Relaxed structures: P63/mmc Sr(10-11) on P4/mmm TiAlN2(001) [rock salt (100)]

4 cells of Sr(10-11) on 16 of TiAlN2(001), with [11-2-3] along [1-10]; the film is strained by +0.7% and −0.9% in the plane and +0.1% along its normal. The learned potential PET-MAD placed the film on the substrate, for up to three pairs of terminations. DFT then relaxed up to 6 Å on each side of the interface, with the rest of the substrate held and the rest of the film rigid, and the same atoms of each slab alone.

The interface (Al48N96Sr32Ti48), relaxed in r2SCAN+rVV10:
224
Lattice="-5.8468 5.8468 0 -14.6169 -8.7701 0 0 0 38.4" pbc="T T F"
Ti -13.16 -7.31 7.635
N -14.622 -5.847 7.585
N -11.699 -5.847 7.585
Ti -16.084 -4.386 7.635
Ti -13.16 -4.386 7.635
Ti -10.237 -4.386 7.635
Ti -7.314 -4.386 7.635
N -17.545 -2.924 7.585
N -14.622 -2.924 7.585
N -11.699 -2.924 7.585
N -8.775 -2.924 7.585
N -5.852 -2.924 7.585
Ti -16.084 -1.463 7.635
Ti -13.16 -1.463 7.635
Ti -10.237 -1.463 7.635
Ti -7.313 -1.463 7.635
Ti -4.39 -1.463 7.635
N -14.622 -0.001 7.585
N -11.699 -0.001 7.585
N -8.775 -0.001 7.585
N -5.852 -0.001 7.585
N -2.929 -0.001 7.585
N -0.005 -0.001 7.585
Ti -10.237 1.46 7.635
Ti -7.314 1.46 7.635
Ti -4.39 1.46 7.635
Ti -1.467 1.46 7.635
N -8.775 2.923 7.585
N -5.852 2.923 7.585
N -2.929 2.923 7.585
Ti -7.314 4.384 7.635
Ti -4.39 4.384 7.635
N -13.156 -7.308 9.642
Al -14.616 -5.847 9.642
Al -11.693 -5.847 9.642
N -16.08 -4.385 9.642
N -13.156 -4.385 9.642
N -10.233 -4.385 9.642
N -7.31 -4.385 9.642
Al -17.54 -2.923 9.642
Al -14.616 -2.923 9.642
Al -11.693 -2.923 9.642
Al -8.77 -2.923 9.642
Al -5.846 -2.923 9.642
N -16.08 -1.462 9.642
N -13.156 -1.462 9.642
N -10.233 -1.462 9.642
N -7.31 -1.462 9.642
N -4.386 -1.462 9.642
Al -14.616 0 9.642
Al -11.693 0 9.642
Al -8.77 0 9.642
Al -5.846 0 9.642
Al -2.923 0 9.642
Al 0 0 9.642
N -10.233 1.462 9.642
N -7.31 1.462 9.642
N -4.386 1.462 9.642
N -1.463 1.462 9.642
Al -8.77 2.923 9.642
Al -5.846 2.924 9.642
Al -2.923 2.924 9.642
N -7.31 4.385 9.642
N -4.386 4.385 9.642
Ti -13.155 -7.308 11.722
N -14.617 -5.847 11.722
N -11.694 -5.847 11.722
Ti -16.079 -4.385 11.722
Ti -13.155 -4.385 11.722
Ti -10.232 -4.385 11.722
Ti -7.308 -4.385 11.722
N -17.54 -2.923 11.722
N -14.617 -2.923 11.722
N -11.693 -2.923 11.722
N -8.77 -2.923 11.722
N -5.847 -2.923 11.722
Ti -16.079 -1.462 11.722
Ti -13.155 -1.462 11.722
Ti -10.232 -1.462 11.722
Ti -7.308 -1.462 11.722
Ti -4.385 -1.462 11.722
N -14.617 0 11.722
N -11.694 0 11.722
N -8.77 0 11.722
N -5.847 0 11.722
N -2.923 0 11.722
N 0 0 11.722
Ti -10.232 1.462 11.722
Ti -7.308 1.462 11.722
Ti -4.385 1.462 11.722
Ti -1.462 1.462 11.722
N -8.77 2.923 11.722
N -5.847 2.923 11.722
N -2.923 2.923 11.722
Ti -7.308 4.385 11.722
Ti -4.385 4.385 11.722
N -13.147 -7.303 13.844
N -18.999 -4.384 13.825
N -16.079 -4.385 13.825
N -13.154 -4.397 13.832
N -10.228 -4.392 13.83
N -7.313 -4.376 13.809
Al -14.611 -2.942 13.848
Al -11.697 -2.946 13.829
Al -8.784 -2.927 13.827
Al -5.857 -2.92 13.817
N -16.084 -1.459 13.814
N -13.162 -1.458 13.809
N -10.222 -1.463 13.814
N -7.311 -1.467 13.814
N -4.386 -1.458 13.814
Al -14.625 0.003 13.845
Al -11.697 -0.011 13.825
Al -8.779 -0.016 13.825
Al -5.841 -0.004 13.818
Al -2.902 0.012 13.838
N -10.238 1.466 13.797
N -7.309 1.458 13.796
N -4.379 1.458 13.808
N -1.463 1.461 13.84
Al -8.765 2.938 13.823
Al -5.838 2.942 13.83
N -7.312 4.391 13.817
Al -14.612 -8.744 13.851
Al -14.6 -5.857 13.861
Al -17.522 -5.846 13.858
Al -11.713 -5.845 13.853
Al -17.553 -2.919 13.867
N -11.695 -2.931 15.83
N -14.614 -8.762 15.908
N -14.608 -5.847 15.907
Ti -16.038 -4.445 15.947
Ti -7.315 -4.366 15.914
N -17.533 -2.928 15.909
N -14.619 -2.92 15.903
N -5.851 -2.917 15.908
Ti -13.105 -1.497 15.917
Ti -7.308 -1.465 15.928
Ti -4.397 -1.469 15.916
Ti -16.079 -1.436 15.907
N -14.607 0.002 15.894
N -11.693 0.007 15.882
N -8.785 -0.003 15.874
N -5.851 -0.005 15.899
N -2.926 0 15.938
Ti -7.315 1.444 15.87
Ti -4.378 1.444 15.904
Ti -10.239 1.482 15.877
N -8.764 2.926 15.878
N -5.852 2.918 15.866
N -2.929 2.922 15.923
Ti -7.293 4.427 15.947
Ti -16.039 -7.319 16.047
N -11.683 -5.844 15.985
Ti -13.132 -4.377 16.038
Ti -10.257 -4.347 15.984
N -8.775 -2.921 15.966
Ti -10.265 -1.505 15.952
Ti -4.423 4.419 15.956
Ti -13.201 -7.294 16.068
Al -5.881 2.866 17.828
Al -17.47 -2.933 17.906
Al -14.665 -2.899 17.89
Al -11.673 0.042 17.868
Al -8.815 0.048 17.875
Al -8.747 2.889 17.892
Al -11.6 -5.845 18.017
Al -8.786 -2.906 18.002
Al -5.858 -2.941 17.996
N -16.014 -1.49 18.037
Al -14.559 -0.017 17.953
Al -5.853 0.016 17.955
Al -2.974 -0.017 17.987
N -7.341 1.423 18.038
N -4.474 1.441 18.041
N -13.092 1.476 18.046
N -10.218 1.502 18.043
Al -2.969 2.928 17.968
N -12.963 -7.338 18.145
N -16.123 -4.34 18.067
N -4.382 -1.486 18.133
N -13.161 -1.353 18.08
N -10.204 -1.361 18.094
N -7.305 -1.425 18.132
N -7.334 4.274 18.091
N -4.412 4.273 18.108
N -10.094 -4.486 18.185
N -13.225 -4.264 18.159
N -1.639 1.452 18.164
Al -14.643 -5.76 18.59
Al -5.847 5.734 18.566
Al -11.943 -2.735 18.741
Sr -12.617 -7.546 20.78
Sr -10.024 -4.245 20.839
Sr -7.678 -0.698 20.777
Sr -5.473 3.494 20.826
Sr -1.708 1.409 20.941
Sr -3.968 -2.245 20.981
Sr -14.079 -3.835 21.113
Sr -11.943 -0.308 21.175
Sr -17.422 -4.447 24.044
Sr -7.15 -3.071 24.01
Sr -4.984 0.659 23.965
Sr -15.258 -0.86 24.059
Sr -9.246 0.835 24.421
Sr -7.108 4.519 24.494
Sr -13.669 -6.442 24.597
Sr -11.451 -2.819 24.551
Sr -14.745 -3.45 27.299
Sr -4.513 -1.989 27.299
Sr -12.552 0.204 27.299
Sr -2.32 1.666 27.299
Sr -11.023 -5.579 27.804
Sr -19.062 -3.386 27.804
Sr -8.831 -1.924 27.804
Sr -6.638 1.73 27.804
Sr -14.283 -6.18 30.537
Sr -12.09 -2.525 30.537
Sr -1.859 -1.064 30.537
Sr -9.898 1.129 30.537
Sr -8.372 -4.641 31
Sr -16.412 -2.448 31
Sr -6.18 -0.987 31
Sr -3.987 2.667 31

The strained slab of P63/mmc Sr(10-11) alone (Sr32), relaxed in r2SCAN+rVV10:
32
Lattice="-5.8468 5.8468 0 -14.6169 -8.7701 0 0 0 24" pbc="T T F"
Sr -9.844 -3.961 6.906
Sr -17.885 -1.765 6.905
Sr -7.652 -0.304 6.902
Sr -5.465 3.357 6.906
Sr -14.17 -3.875 7.358
Sr -11.973 -0.226 7.358
Sr -1.752 1.245 7.354
Sr -9.783 3.427 7.362
Sr -17.43 -4.486 10.11
Sr -7.192 -3.027 10.108
Sr -15.235 -0.833 10.111
Sr -5.007 0.63 10.108
Sr -13.721 -6.605 10.595
Sr -11.527 -2.948 10.596
Sr -9.33 0.699 10.598
Sr -7.146 4.362 10.596
Sr -14.801 -3.544 13.397
Sr -4.569 -2.083 13.397
Sr -12.608 0.11 13.397
Sr -2.377 1.572 13.397
Sr -11.079 -5.673 13.902
Sr -19.119 -3.48 13.902
Sr -8.887 -2.018 13.902
Sr -6.694 1.636 13.902
Sr -14.339 -6.274 16.635
Sr -12.147 -2.619 16.635
Sr -9.954 1.035 16.635
Sr -7.762 4.689 16.635
Sr -8.429 -4.735 17.098
Sr -16.468 -2.542 17.098
Sr -6.236 -1.081 17.098
Sr -4.044 2.573 17.098

The interface (Al48N96Sr32Ti48), relaxed in r2SCAN+rVV10:
224
Lattice="-5.8468 5.8468 0 -14.6169 -8.7701 0 0 0 38.4" pbc="T T F"
N -13.16 -7.308 7.362
Al -14.617 -5.844 7.449
Al -11.694 -5.844 7.449
N -16.083 -4.385 7.362
N -13.16 -4.385 7.362
N -10.236 -4.385 7.362
N -7.313 -4.385 7.362
Al -17.541 -2.921 7.449
Al -14.617 -2.921 7.449
Al -11.694 -2.921 7.449
Al -8.771 -2.921 7.449
Al -5.847 -2.921 7.449
N -16.083 -1.461 7.362
N -13.16 -1.461 7.362
N -10.236 -1.461 7.362
N -7.313 -1.461 7.362
N -4.39 -1.461 7.362
Al -14.617 0.002 7.449
Al -11.694 0.002 7.449
Al -8.771 0.002 7.449
Al -5.847 0.002 7.449
Al -2.924 0.002 7.449
Al 0 0.003 7.449
N -10.236 1.462 7.362
N -7.313 1.462 7.362
N -4.39 1.462 7.362
N -1.466 1.462 7.362
Al -8.771 2.926 7.449
Al -5.847 2.926 7.449
Al -2.924 2.926 7.449
N -7.313 4.385 7.362
N -4.39 4.385 7.362
Ti -13.156 -7.309 9.52
N -14.617 -5.847 9.527
N -11.694 -5.847 9.527
Ti -16.079 -4.385 9.52
Ti -13.156 -4.385 9.52
Ti -10.232 -4.385 9.52
Ti -7.309 -4.385 9.52
N -17.541 -2.924 9.527
N -14.617 -2.924 9.527
N -11.694 -2.924 9.527
N -8.771 -2.924 9.527
N -5.847 -2.924 9.527
Ti -16.079 -1.462 9.52
Ti -13.156 -1.462 9.52
Ti -10.232 -1.462 9.52
Ti -7.309 -1.462 9.52
Ti -4.386 -1.462 9.52
N -14.617 0 9.527
N -11.694 0 9.527
N -8.771 0 9.527
N -5.847 0 9.527
N -2.924 0 9.527
N -0.001 0 9.527
Ti -10.232 1.462 9.52
Ti -7.309 1.462 9.52
Ti -4.385 1.462 9.52
Ti -1.462 1.462 9.52
N -8.771 2.923 9.527
N -5.847 2.923 9.527
N -2.924 2.923 9.527
Ti -7.309 4.385 9.52
Ti -4.386 4.385 9.52
N -13.155 -7.308 11.605
Al -14.617 -5.847 11.605
Al -11.694 -5.847 11.605
N -16.079 -4.385 11.605
N -13.155 -4.385 11.605
N -10.232 -4.385 11.605
N -7.308 -4.385 11.605
Al -17.54 -2.923 11.605
Al -14.617 -2.923 11.605
Al -11.693 -2.923 11.605
Al -8.77 -2.923 11.605
Al -5.847 -2.923 11.605
N -16.079 -1.462 11.605
N -13.155 -1.462 11.605
N -10.232 -1.462 11.605
N -7.308 -1.462 11.605
N -4.385 -1.462 11.605
Al -14.617 0 11.605
Al -11.694 0 11.605
Al -8.77 0 11.605
Al -5.847 0 11.605
Al -2.923 0 11.605
Al 0 0 11.605
N -10.232 1.462 11.605
N -7.308 1.462 11.605
N -4.385 1.462 11.605
N -1.462 1.462 11.605
Al -8.77 2.923 11.605
Al -5.847 2.923 11.605
Al -2.923 2.923 11.605
N -7.308 4.385 11.605
N -4.385 4.385 11.605
Ti -13.146 -7.317 13.701
N -14.614 -5.849 13.692
N -11.688 -5.85 13.695
Ti -16.078 -4.38 13.704
Ti -13.15 -4.387 13.706
Ti -10.22 -4.39 13.71
N -17.537 -2.923 13.689
N -14.611 -2.922 13.695
N -11.69 -2.924 13.697
N -8.769 -2.926 13.702
N -5.851 -2.925 13.697
Ti -16.073 -1.463 13.706
Ti -13.154 -1.451 13.707
Ti -10.237 -1.46 13.712
Ti -7.31 -1.464 13.711
Ti -4.386 -1.471 13.706
N -14.613 -0.001 13.693
N -11.692 0.001 13.694
N -8.774 0.001 13.702
N -5.852 0.001 13.696
N -2.928 -0.001 13.692
N -0.001 -0.001 13.686
Ti -13.151 1.451 13.709
Ti -10.238 1.468 13.709
Ti -7.322 1.469 13.707
Ti -4.39 1.464 13.704
Ti -1.46 1.456 13.702
N -8.775 2.925 13.69
N -5.851 2.926 13.694
N -2.926 2.926 13.693
Ti -7.311 4.384 13.705
Ti -4.392 4.394 13.7
N -16.064 -7.315 15.768
N -13.149 -7.332 15.798
Al -14.609 -5.872 15.784
Al -11.661 -5.87 15.806
Al -17.553 -5.822 15.782
N -19.005 -4.364 15.803
N -16.087 -4.381 15.78
N -13.143 -4.39 15.759
N -10.216 -4.399 15.805
Al -20.449 -2.924 15.835
Al -17.545 -2.927 15.838
Al -14.617 -2.9 15.804
Al -11.691 -2.914 15.813
Al -8.758 -2.949 15.817
Al -5.845 -2.935 15.841
N -16.065 -1.468 15.81
N -13.15 -1.453 15.816
N -10.249 -1.46 15.798
N -7.307 -1.464 15.783
N -4.384 -1.469 15.804
Al -8.792 0.02 15.813
Al -5.853 0.002 15.797
Al -2.925 -0.02 15.795
N -13.152 1.445 15.823
N -10.239 1.475 15.816
N -7.327 1.483 15.802
N -4.401 1.465 15.765
Al -5.868 2.939 15.811
N -7.317 4.388 15.802
Al -14.599 -0.004 15.869
Al -11.706 0.005 15.867
Al -8.783 2.93 15.859
N -14.607 -5.858 17.815
N -11.685 -5.856 17.816
Ti -16.049 -4.407 17.843
Ti -13.159 -4.417 17.763
N -14.602 -2.958 17.82
N -8.761 -2.92 17.831
Ti -7.322 -1.431 17.826
N -8.78 -0.001 17.824
N -5.857 0.022 17.829
N -2.933 0.026 17.814
Ti -4.376 1.48 17.794
Ti -1.505 1.482 17.814
N -5.85 2.927 17.829
N -2.933 2.924 17.792
N -14.629 -8.75 17.911
Ti -13.11 -7.301 17.925
Ti -10.227 -4.375 17.909
N -11.7 -2.953 17.868
N -17.523 -2.945 17.923
N -5.865 -2.896 17.88
Ti -16.074 -1.491 17.935
Ti -10.219 -1.498 17.861
Ti -4.409 -1.422 17.934
N -11.676 -0.01 17.921
Ti -7.32 1.446 17.911
Ti -10.242 1.49 17.946
N -8.774 2.945 17.95
Ti -7.293 4.404 17.905
Ti -4.415 4.372 17.94
Ti -13.158 -1.48 17.977
N -14.618 -0.009 17.959
Ti -13.142 1.456 17.995
Sr -14.983 -7.867 20.771
Sr -12.784 -3.76 20.821
Sr -10.937 -0.211 20.792
Sr -8.645 3.197 20.797
Sr -14.946 -0.065 20.949
Sr -17.263 -3.656 20.976
Sr -6.949 -2.43 21.049
Sr -4.904 1.271 21.16
Sr -12.419 -6.616 23.913
Sr -10.22 -2.979 23.955
Sr -8.063 0.624 23.964
Sr -5.847 4.292 23.963
Sr -16.724 -6.488 24.378
Sr -14.544 -2.811 24.416
Sr -4.332 -1.38 24.434
Sr -12.365 0.818 24.469
Sr -9.773 -5.651 27.187
Sr -17.813 -3.458 27.187
Sr -7.581 -1.997 27.187
Sr -5.388 1.658 27.187
Sr -14.091 -5.586 27.692
Sr -11.899 -1.932 27.692
Sr -1.667 -0.471 27.692
Sr -9.706 1.722 27.692
Sr -15.159 -2.533 30.425
Sr -4.927 -1.072 30.425
Sr -12.966 1.121 30.425
Sr -2.734 2.583 30.425
Sr -11.441 -4.649 30.888
Sr -19.48 -2.456 30.888
Sr -9.248 -0.995 30.888
Sr -7.055 2.66 30.888
